Crystal record: CsKBi2O6 (Fm-3m)

This crystal was derived from RbBiO3 (Pm-3m; itself a randomly generated crystal) by replacing Rb by Cs, then replacing 50% of the Cs by K in an ordered pattern.

How was it computed?
Structure relaxed by PBEsol in the program VASP. Relaxed separately: the machine-learned potential MACE-MPA-0, r2SCAN+D4 (VASP) and revPBE (ABINIT).

Computing times, on virtual CPUs of a shared server
Method | k-points | One run
PBEsol (VASP) | 7×7×7 | not given
revPBE (ABINIT) | 7×7×7 | 4.3 min on 16 CPUs
r2SCAN+D4 (VASP) | 7×7×7 | not given
MACE-MPA-0 | n/a | under 1 s on 1 CPU
One run is the wall time to compute the 10-atom cell from scratch, at fixed geometry with those k-points, plus any analysis of its bands, orbitals and charges, which differs between methods.

The density of states is a broadened average over interpolated bands, and can be 20% or more from the value at the Fermi level itself. The orbitals' densities at the program's own Fermi level add up to more than the PBEsol density of states. Two such values in three are over 10% too low, and some by half. A review of the runs doubts the density of states, as the average over energy may be centred away from the program's own Fermi level.

Where are the atoms?
data_CsKBi2O6
_symmetry_space_group_name_H-M 'Fm-3m'
_symmetry_Int_Tables_number 225
_cell_length_a 8.552
_cell_length_b 8.552
_cell_length_c 8.552
_cell_angle_alpha 90
_cell_angle_beta 90
_cell_angle_gamma 90
loop_
_atom_site_label
_atom_site_fract_x
_atom_site_fract_y
_atom_site_fract_z
O1 0 0.25 0.25
K1 0 0 0
Cs1 0 0 0.5
Bi1 0.25 0.25 0.25

What does the calculation predict?
Property | Method and value
Formation energy (eV/atom) | PBEsol gives −1.117, MACE-MPA-0 gives −1.181
Volume per atom (Å³) | PBEsol gives 15.63, MACE-MPA-0 gives 16.82, r2SCAN+D4 gives 15.52, revPBE gives 17.13
Bulk modulus (GPa) | PBEsol gives 97, MACE-MPA-0 gives 68
Density of states within 0.4 eV of E_F (states/eV per atom) | PBEsol gives 0.38, r2SCAN+D4 gives 0.30, revPBE gives 0.51
Shear modulus (GPa) | PBEsol gives 69, MACE-MPA-0 gives 45
Debye temperature from elasticity (K) | PBEsol gives 406, MACE-MPA-0 gives 332

It has no band gap in PBEsol, and the states at the Fermi level are mainly O p.

What is known of its stability?
At 0 K, PBEsol finds it unstable, with imaginary vibration at the zone centre (down to 62i cm⁻¹), though local-orbital PBE+D3(BJ) in the program CP2K finds no imaginary vibration at the zone centre.